Relaxed point defects in Tl2Ti2O5 (C2/m)

Each is one defect in a periodic cell, named by the atoms that it adds and removes. Nearby atoms may have rearranged, and its site needn't be the most stable one. Unless it was free, the lattice is the bulk crystal's, which may come from another functional.

One Ti vacancy (O30Ti11Tl12, charge -3, atomic moments summing to 0.8 μB), relaxed in r2SCAN:
53
Lattice="4.6684 -5.6973 6.9428 4.6684 5.6973 6.9428 -6.6152 -5.6973 6.6153" pbc="T T T"
O 1.694 1.923 3.304
O 1.717 -1.986 3.373
O -0.603 -0.003 4.327
Tl 0.341 -1.91 5.48
O -2.431 -3.907 5.695
O 3.373 -2.322 5.927
O 3.17 2.182 5.897
O -5.119 -5.418 6.474
Tl 2.96 -0.063 7.336
Tl -2.989 -5.646 7.518
Tl -2.123 -1.929 7.705
Tl 3.294 3.85 7.723
Tl 3.364 -4.06 7.767
O 0.331 0.056 7.831
O 0.643 -3.999 7.937
Ti 0.325 -3.858 9.643
Ti 0.324 0.019 9.576
Ti 0.349 -7.541 9.658
Ti 6.042 -1.964 9.732
Ti 6.048 1.906 9.771
O 0.676 -1.9 9.941
O -1.481 -3.741 10.035
O 0.654 1.91 10.031
O -1.453 -7.697 10.052
O 0.508 -5.702 10.22
O 6.231 -0.031 10.197
O 4.213 -1.978 10.276
O -1.382 -0.046 10.294
O 2.191 0.014 10.318
O 4.23 1.961 10.39
O 2.074 -3.816 10.65
O 2.092 -7.577 10.651
Ti -3.19 -7.607 10.799
Ti -3.238 -3.885 10.772
Ti 2.447 -1.877 10.844
O -3.243 -5.742 10.95
Ti 2.449 1.884 10.896
Ti 2.297 -5.687 11.249
Tl 4.995 -3.772 12.458
Tl -0.651 -1.907 12.456
Tl -0.536 -9.138 12.573
O 2.245 -1.735 12.58
O 7.701 -0.06 12.786
Tl -0.649 -5.617 12.938
O 1.805 -5.667 12.969
Tl 4.94 -0.025 13.05
Tl 2.415 -3.644 14.544
O -0.366 -7.678 14.595
O -0.398 -3.736 14.648
O 5.355 -1.751 14.889
O 1.253 -7.559 17.101
O 1.273 -3.906 17.109
Ti 1.419 -5.733 17.665
